Relaxed structures: amorphous Zr57Si43 oxynitride with 40% N

A learned potential made each cell by melting and quenching, and DFT then relaxed it at 0 K.

A cell of the glass, with its volume free (N26O39Si17Zr22), relaxed in r2SCAN+rVV10:
104
Lattice="10.8604 0 0 0 10.8604 0 0 0 10.8604" pbc="T T T"
Zr 9.182 5.202 0.041
O 0.336 9.928 0.128
O 6.295 9.161 0.178
O 7.695 3.623 0.294
O 7.441 6.728 0.308
Zr 2.651 7.632 0.424
O 4.261 0.161 0.667
N 4.508 6.867 0.887
Zr 2.162 0.251 0.995
N 2.149 2.472 1.206
Si 8.568 2.549 1.186
O 8.78 10.169 1.195
N 1.322 6.409 1.408
O 4.918 2.863 1.509
Si 3.481 3.639 1.456
Si 10.627 7.126 1.51
Zr 6.205 7.861 1.61
Si 10.372 10.056 1.556
O 2.419 9.122 1.698
O 9.731 3.525 1.807
O 9.499 6.054 2.02
N 0.404 0.405 2.314
O 7.795 1.828 2.406
N 10.508 8.564 2.424
Zr 5.077 1.115 2.478
O 5.501 9.674 2.634
Zr 0.638 2.396 2.804
N 3.266 4.716 2.835
Si 1.858 5.732 2.896
O 3.221 0.474 2.961
O 0.674 4.649 3.383
N 7.157 7.776 3.588
Zr 9.383 4.725 3.741
O 7.442 4.899 3.681
Zr 1.579 8.971 3.783
O 4.129 2.574 3.993
N 1.864 7.006 4.033
O 8.241 10.26 4.054
O 6.106 0.828 4.234
O 9.777 2.631 4.18
Zr 9.229 8.343 4.166
Zr 8.144 1.386 4.396
Si 3.669 4.096 4.408
Zr 6.304 9.582 4.425
N 1.432 1.95 4.605
O 9.958 6.526 4.58
Zr 6.442 6.218 4.827
O 3.145 9.67 5.01
Zr 3.15 1.05 5.064
N 10.859 9.313 5.108
N 5.015 4.615 5.436
O 4.974 7.767 5.394
N 2.414 4.435 5.537
Zr 0.867 5.829 5.63
O 7.325 2.891 5.674
O 9.615 0.789 6.027
Zr 0.169 2.422 6.112
Si 4.144 8.978 6.149
Si 5.807 3.249 6.19
N 10.157 4.312 6.158
N 7.758 6.29 6.331
O 4.674 2.096 6.396
Si 10.044 10.057 6.41
N 8.434 9.178 6.528
N 5.358 10.118 6.459
N 2.396 0.84 7.033
Zr 8.376 4.458 7.232
Zr 3.509 5.112 7.208
N 1.904 6.508 7.184
Si 8.283 7.592 7.324
O 3.272 8.757 7.482
O 6.199 3.856 7.674
N 0.164 10.13 7.85
O 9.806 7.478 7.941
Zr 6.86 9.955 7.94
Zr 4.269 0.885 8.043
O 6.528 1.123 8.132
Si 1.227 0.563 8.228
O 2.716 3.696 8.232
Si 2.567 7.544 8.302
N 0.307 2.007 8.382
N 7.029 7.841 8.512
O 8.578 2.803 8.568
N 8.357 5.464 9.073
N 3.648 6.591 9.138
O 5 10.16 9.176
Zr 10.418 8.797 9.315
Si 9.918 2.462 9.427
O 8.632 10.106 9.423
O 4.543 2.255 9.474
Zr 6.473 2.699 9.519
O 1.635 8.225 9.48
Si 7.07 6.485 9.555
O 2.14 0.726 9.679
O 5.838 5.332 9.778
Zr 1.967 3.089 9.907
O 10.666 3.835 10.098
Si 4.376 5.742 10.401
Si 8.328 0.179 10.732
Si 5.541 10.53 10.672
N 6.757 0.851 10.8
N 9.362 1.571 10.818
N 3.33 4.475 10.845
O 10.164 7.214 10.79

A cell of the glass, with its volume free (N24O36Si15Zr21), relaxed in r2SCAN+rVV10:
96
Lattice="10.597 0 0 0 10.597 0 0 0 10.597" pbc="T T T"
O 2.184 2.036 0.144
N 4.833 6.46 0.158
N 2.253 7.355 0.221
O 7.983 5.246 0.295
O 7.371 7.569 0.457
Zr 4.116 8.543 0.474
N 0.073 0.115 0.688
O 5.857 3.443 0.736
Si 7.267 9.148 0.914
Zr 1.079 3.462 1.176
Zr 6.229 5.535 1.28
N 5.735 9.478 1.511
O 8.221 1.757 1.634
O 0.162 8.105 1.57
N 2.586 4.876 1.669
O 8.323 9.236 2.163
Zr 1.826 6.964 2.332
Zr 10.25 9.787 2.548
Zr 6.147 2.392 2.551
O 9.895 3.782 2.587
O 1.737 2.42 2.701
O 3.604 9.541 2.808
Si 8.933 2.391 2.976
Si 5.243 9.938 3.037
N 5.142 4.183 3.145
Si 3.564 4.914 3.144
O 6.905 6.327 3.058
N 3.682 6.648 3.328
O 0.45 5.991 3.401
N 5.317 0.882 3.678
N 10.003 1.262 3.778
N 7.623 3.144 3.773
Si 10.083 4.837 3.929
N 1.253 8.858 3.904
O 5.916 8.817 4.092
Si 2.642 9.753 4.143
Zr 7.721 7.806 4.239
O 2.576 4.343 4.373
O 9.235 9.412 4.484
O 2.49 0.713 4.571
Zr 1.456 2.485 4.565
Zr 6.652 4.821 4.618
O 8.846 5.69 4.588
Si 9.509 0.321 5.106
O 0.001 3.821 5.07
Zr 4.608 7.382 5.102
O 3.652 9.326 5.4
Zr 4.359 1.299 5.7
N 6.84 6.871 5.723
O 8.17 0.784 5.795
O 4.832 5.301 5.773
O 2.602 6.973 5.851
Zr 0.828 7.929 5.913
O 0.143 0.257 6.212
O 3.021 2.799 6.216
O 6.041 2.131 6.38
Zr 2.365 4.991 6.499
O 0.406 6.038 6.523
O 7.482 4.456 6.619
O 9.329 8.042 6.599
Zr 8.942 5.995 6.828
Si 7.23 1.228 7.037
O 4.82 7.732 7.176
N 3.728 0.619 7.478
Zr 5.67 5.894 7.63
N 6.617 10.356 7.637
N 1.435 8.916 7.668
Zr 3.564 9.242 7.708
Si 0.457 10.331 7.773
N 1.297 3.743 7.885
Si 7.818 3.718 8.136
O 3.541 5.588 8.096
Zr 8.056 8.866 8.058
N 8.153 2.051 8.233
Zr 2.667 2.253 8.345
N 9.235 4.655 8.425
N 7.493 6.84 8.442
N 9.69 9.934 8.685
N 1.099 0.919 8.783
N 6.293 4.114 8.777
Si 0.089 4.055 9.053
Si 6.007 10.528 9.258
N 4.828 9.328 9.416
O 3.868 3.459 9.59
O 5.555 1.461 9.664
Si 5.446 3.092 9.788
O 9.673 7.278 9.756
Zr 9.14 1.015 9.917
Si 8.22 6.565 9.982
N 7.487 10.125 10.124
O 10.215 2.869 10.175
O 0.938 4.938 10.193
Zr 3.093 5.539 10.165
Zr 0.598 8.494 10.239
Si 1.481 0.61 10.44
O 2.419 9.884 10.518

A cell of the glass, with its volume free (N26O39Si17Zr22), relaxed in r2SCAN+rVV10:
104
Lattice="10.8922 0 0 0 10.8922 0 0 0 10.8922" pbc="T T T"
N 4.79 1.451 0.017
O 0.418 1.796 0.035
O 2.53 0.043 0.248
N 4.555 3.933 0.504
N 4.71 6.582 0.52
O 2.298 5.141 0.576
N 0.937 8.109 0.621
Zr 9.547 1.117 0.689
N 6.971 8.073 0.929
Si 6.839 9.817 0.888
Si 1.542 1.117 0.977
Zr 0.337 6.164 1.022
N 5.122 9.833 1.029
Si 4.255 2.425 1.244
N 2.537 2.401 1.576
O 7.043 4.954 1.562
O 9.261 5.699 1.629
N 8.071 10.523 1.847
Si 2.117 4.022 1.864
N 0.575 0.312 2.16
Zr 4.455 8.178 2.212
O 9.051 2.416 2.36
Zr 5.279 4.757 2.397
N 0.671 4.563 2.462
Zr 7.629 6.78 2.465
Zr 1.087 8.938 2.457
O 3.032 9.762 2.46
O 4.961 2.647 2.719
O 2.616 7.31 2.754
O 3.162 4.569 3.06
O 0.126 7.07 3.104
Si 8.714 9.984 3.291
N 5.632 6.7 3.409
Zr 9.754 4.437 3.465
O 10.2 9.312 3.565
O 7.926 8.566 3.807
Si 8.69 1.907 3.885
Si 3.446 10.153 4.012
Zr 1.073 0.946 4.099
Zr 1.702 6.01 4.075
O 8.585 6.033 4.089
O 3.254 0.88 4.156
N 4.795 9.203 4.218
O 7.658 3.144 4.279
N 8.617 0.33 4.438
O 1.671 2.788 4.515
O 10.116 2.452 4.591
O 1.904 9.751 4.57
Zr 3.744 2.898 4.67
N 5.349 4.471 4.685
Si 5.036 6.138 4.989
Zr 9.893 7.459 4.96
N 10.84 5.077 5.089
O 3.414 6.246 5.277
Zr 6.44 8.694 5.3
Si 6.458 3.384 5.419
O 0.961 7.425 5.576
N 5.359 2.074 5.705
O 0.604 0.582 6.005
Zr 0.542 3.504 6.206
O 2.695 3.989 6.32
N 5.684 6.982 6.341
O 7.701 1.628 6.416
Zr 9.534 0.504 6.467
N 10.008 9.285 6.511
N 8.459 7.094 6.627
Zr 1.384 9.268 6.607
Si 6.178 0.955 6.727
O 7.064 4.16 6.737
N 6.12 10.142 6.671
O 3.242 10.393 6.822
O 9.975 2.552 7.301
Zr 2.742 5.721 7.42
O 2.84 7.799 7.542
Si 9.312 8.175 7.615
Zr 7.092 6.01 7.747
O 0.78 5.066 7.823
Zr 4.607 8.904 7.8
O 6.1 1.647 8.242
Si 2.866 0.174 8.332
Zr 8.086 2.708 8.257
O 8.638 0.551 8.363
O 8.956 4.956 8.375
O 3.212 1.765 8.468
N 1.344 10.286 8.489
N 10.531 7.438 8.59
O 8.22 8.864 8.614
Si 10.432 5.703 8.745
N 3.801 4.993 9.011
O 5.656 7.754 9.104
N 4.075 10.191 9.243
Zr 4.797 2.863 9.316
O 6.724 3.903 9.319
Si 8.413 10.244 9.434
Zr 0.383 9.084 9.824
O 7.322 6.255 9.945
N 10.416 5.215 10.343
O 7.078 10.504 10.293
O 8.692 2.598 10.359
N 9.749 10.244 10.442
Si 6.11 7.205 10.579
Zr 8.411 4.645 10.722
Si 3.818 5.298 10.686
Si 4.188 10.753 10.838

A cell of the glass, with its volume free (N26O39Si17Zr22), relaxed in r2SCAN+rVV10:
104
Lattice="10.957 0 0 0 10.957 0 0 0 10.957" pbc="T T T"
Si 9.959 9.995 0.187
Si 2.815 9.986 0.345
N 10.103 5.116 0.421
N 0.057 8.698 0.528
Zr 9.407 7.176 0.623
Zr 5.5 1.217 0.74
O 1.666 0.05 0.87
N 9.71 0.531 0.949
O 5.977 8.375 0.95
N 4.349 10.507 0.969
N 2.953 8.451 1.176
Si 7.382 9.25 1.187
N 1.765 5.647 1.447
O 4.413 2.654 1.5
O 6.983 2.557 1.551
Si 4.519 8.932 1.635
O 7.056 10.814 1.56
O 7.082 5.168 1.722
O 4.648 5.811 1.861
Zr 0.58 1.254 2.034
O 9.757 2.924 2.282
Zr 1.266 7.829 2.333
O 1.444 3.011 2.355
Zr 10.926 4.602 2.407
N 8.103 8.238 2.382
Zr 8.41 1.397 2.486
Zr 5.603 3.877 2.531
Si 3.132 5.746 2.522
N 10.293 6.76 2.702
Zr 6.371 6.86 2.798
O 4.923 8.479 3.148
O 1.051 9.437 3.423
O 10.141 0.566 3.473
O 3.574 4.434 3.491
N 2.596 6.917 3.637
O 1.958 0.868 3.692
Si 9.042 7.469 3.651
Zr 2.534 2.801 4.185
N 7.652 0.905 4.34
N 7.89 6.414 4.318
O 0.717 4.477 4.36
O 5.239 6.224 4.447
Si 1.663 10.441 4.466
N 4.478 2.293 4.65
N 6.503 3.898 4.621
O 9.569 8.617 4.837
Zr 3.985 7.69 5.019
O 3.068 9.868 5.145
Zr 9.248 10.878 5.192
Si 7.542 5.112 5.393
Zr 6.276 1.866 5.451
Zr 4.581 4.532 5.62
O 0.578 10.742 5.604
O 5.597 8.736 5.661
O 8.886 4.282 5.875
Zr 1.392 5.472 5.927
O 0.62 7.332 5.88
O 2.578 3.691 6.01
O 3.349 6.135 6.244
Si 10.213 8.06 6.337
O 7.833 10.004 6.44
O 9.789 1.266 6.681
Si 3.622 10.221 6.684
Si 6.307 9.545 6.841
N 6.46 5.315 6.877
N 5.159 10.933 6.996
N 9.04 7.196 7.19
O 2.591 0.39 7.275
O 3.453 8.688 7.31
O 4.871 3.276 7.445
N 7.336 2.55 7.513
Zr 9.5 3.326 7.509
O 0.046 5.123 7.477
N 10.577 9.311 7.507
Zr 0.43 0.367 7.555
Si 6.385 3.931 7.904
Si 9.79 6.087 8.214
N 6.639 8.576 8.205
O 0.488 2.351 8.314
Zr 4.281 1.525 8.352
Zr 8.556 9.237 8.547
O 7.881 0.097 8.727
N 8.807 4.812 8.751
Zr 6.489 6.648 8.79
Si 3.377 8.118 8.913
Si 7.402 1.585 8.97
O 2.042 7.129 9.08
O 4.608 7.153 9.263
Zr 0.668 8.727 9.379
O 6.29 4.433 9.455
N 10.439 7.024 9.521
O 2.763 1.715 9.626
Si 1.449 2.63 9.622
O 1.887 4.155 9.649
N 2.713 9.539 9.635
N 10.529 10.802 9.617
N 5.818 1.509 9.662
N 8.724 2.335 9.835
Si 9.975 1.348 10.402
Zr 1.073 5.711 10.459
O 7.718 6.518 10.46
O 0.374 2.246 10.824
Zr 8.166 4.419 10.754
N 8.471 9.169 10.817

A cell of the glass, with its volume free (N24O36Si15Zr21), relaxed in r2SCAN+rVV10:
96
Lattice="10.7732 0 0 0 10.7732 0 0 0 10.7732" pbc="T T T"
Si 1.934 5.423 0.107
Si 4.223 7.457 0.064
O 2.141 0.641 0.227
O 6.966 4.677 0.22
N 8.736 8.011 0.44
Zr 7.089 6.703 0.691
O 1.04 8.685 0.807
O 7.308 1.828 0.87
N 2.926 4.355 0.915
Zr 4.92 4.135 1.029
O 4.855 6.188 1.026
N 9.979 0.498 1.12
N 3.952 8.824 1.103
Si 4.846 10.337 1.133
O 1.039 5.92 1.441
Zr 8.22 3.694 1.595
O 6.343 9.86 1.639
Zr 8.352 9.883 1.591
Zr 10.165 7.145 1.8
Zr 2 10.224 1.916
N 8.664 5.729 2.025
Si 10.216 1.372 2.515
O 9.813 2.931 2.576
O 6.501 7.323 2.553
N 4.026 10.763 2.621
N 6.543 4.078 2.799
Zr 2.51 5.268 2.872
O 1.024 1.306 2.996
O 9.318 8.63 2.965
O 4.049 3.887 3.11
Zr 4.867 8.477 3.072
N 3.198 7.135 3.538
O 1.018 9.493 3.495
O 9.236 0.641 3.662
Zr 7.334 5.881 3.802
O 0.141 6.774 3.808
Si 5.398 3.801 4.082
O 1.481 4.183 4.242
O 6.161 9.655 4.173
Zr 4.624 0.446 4.675
Zr 10.415 8.697 4.718
Zr 1.271 2.098 4.836
N 5.583 2.294 4.807
N 5.506 5.241 5.037
Si 2.924 7.859 5.045
N 8.725 4.845 5.091
O 4.023 9.05 5.095
Zr 10.765 5.33 5.211
O 7.634 7.379 5.152
Si 9.107 0.625 5.337
O 2.902 1.337 5.299
O 8.624 9.863 5.618
O 1.529 8.386 5.747
N 10.735 0.61 5.89
N 8.154 1.933 5.937
O 10.552 3.241 5.984
Si 8.893 3.459 6.093
Zr 6.621 9.144 6.087
O 3.196 6.685 6.194
Si 6.4 1.883 6.285
Si 4.69 5.891 6.413
N 10.146 7.107 6.404
N 5.901 0.25 6.49
Zr 8.211 6.37 6.835
N 5.664 7.155 7.023
O 0.976 5.171 7.118
Zr 1.176 7.171 7.436
N 6.082 3.074 7.461
O 4.086 4.804 7.49
Si 0.355 0.542 7.553
N 8.803 4.281 7.606
O 1.853 0.124 7.769
N 7.72 8.312 7.949
Si 4.581 3.41 8.195
O 3.446 2.293 8.366
Zr 10.704 3.93 8.418
O 0.146 1.957 8.471
Si 6.355 7.381 8.543
O 10.007 10.561 8.509
O 7.274 5.976 8.805
Zr 7.301 3.812 9.071
N 0.328 7.938 9.107
O 7.46 1.711 9.162
Zr 3.133 0.486 9.346
Zr 9.126 8.847 9.294
O 2.789 9.216 9.424
O 5.131 3.776 9.723
O 0.863 4.882 9.824
Zr 9.424 1.253 10.034
N 5.661 7.723 9.997
Si 1.67 8.265 10.114
O 9.231 3.354 10.164
N 2.697 6.842 10.26
N 8.016 10.407 10.318
Si 6.761 0.835 10.385
N 5.093 0.494 10.486

A cell of the glass, with its volume free (N26O39Si17Zr22), relaxed in r2SCAN+rVV10:
104
Lattice="10.881 0 0 0 10.881 0 0 0 10.881" pbc="T T T"
Zr 6.381 3.65 0.259
Si 6.37 7.172 0.336
N 9.449 0.641 0.438
Zr 9.962 4.689 0.391
O 2.575 8.931 0.366
N 8.043 7.289 0.621
Si 7.769 0.912 0.768
Zr 0.443 1.514 1.028
O 2.597 0.784 1.118
O 4.52 3.318 1.202
Zr 2.564 4.378 1.169
O 7.396 10.323 1.384
O 0.87 5.67 1.529
N 7.445 2.314 1.7
Zr 3.536 7.59 1.806
N 5.612 7.692 1.791
O 0.469 10.279 1.84
O 8.38 4.791 1.87
N 10.183 2.929 2.011
O 5.216 0.512 2.137
Zr 9.261 9.565 2.075
N 2.094 2.989 2.484
Si 8.616 3.262 2.528
O 10 7.511 2.534
Zr 4.023 1.924 2.589
O 3.778 5.583 2.558
Si 0.472 6.648 2.821
Zr 5.942 9.603 2.802
Zr 7.85 6.86 2.858
O 1.718 7.701 2.949
O 3.766 9.217 2.941
Zr 1.9 10.124 3.19
N 7.712 8.731 3.317
O 9.32 10.87 3.509
Zr 0.516 3.051 3.734
O 4.926 3.485 3.946
Si 4.696 5.174 3.909
O 0.686 1.102 3.988
O 0.18 5.546 3.998
N 6.297 5.763 4.059
N 8.74 3.526 4.236
O 3.268 0.668 4.255
O 1.058 9.526 4.884
Zr 6.836 3.249 4.981
O 5.694 10.141 4.977
N 8.561 6.697 5.155
Zr 10.268 10.769 5.25
N 3.875 5.7 5.272
O 7.099 1.334 5.354
Zr 9.695 5.02 5.636
Si 6.969 6.18 5.597
N 0.762 3.718 5.722
O 8.332 9.913 5.827
Si 6.915 10.702 5.923
Zr 3.917 0.053 6.013
O 3.788 8.717 6.212
Si 3.726 7.051 6.279
O 2.065 6.876 6.368
Zr 2.338 4.728 6.547
N 7.124 4.687 6.461
O 6.607 7.51 6.542
N 10.618 1.186 6.837
O 4.719 1.689 6.84
Zr 8.82 8.074 6.792
Zr 1.496 8.791 6.933
O 10.461 9.291 6.862
Si 0.046 2.845 7.034
O 10.368 6.655 7.195
N 2.253 10.734 7.344
N 9.671 3.877 7.41
N 6.411 10.417 7.596
O 3.78 3.836 7.661
N 4.386 6.717 7.823
O 7.722 1.855 7.88
Si 1.011 0.839 7.967
N 1.369 2.528 8.144
Zr 5.555 8.466 8.17
Si 4.558 2.485 8.275
Zr 7.839 3.75 8.258
N 1.412 5.149 8.411
Si 0.362 6.459 8.626
Si 7.426 0.481 8.662
O 8.276 7.815 8.727
O 8.866 10.598 8.836
N 1.331 7.875 8.856
N 5.722 3.403 9.15
O 3.677 9.118 9.107
O 3.858 1.394 9.292
Si 1.541 3.719 9.328
Zr 4.441 5.278 9.255
N 0.7 0.235 9.635
N 10.157 6.29 9.929
Si 2.664 7.997 9.856
O 5.936 8.203 10.021
Si 9.977 10.531 10.021
O 3.017 3.936 10.077
O 6.941 0.933 10.193
O 8.355 3.882 10.221
Si 9.048 7.569 10.179
Zr 2.816 10.832 10.157
O 3.261 6.643 10.618
O 9.877 8.983 10.592
N 0.664 3.413 10.742
N 5.892 5.596 10.749
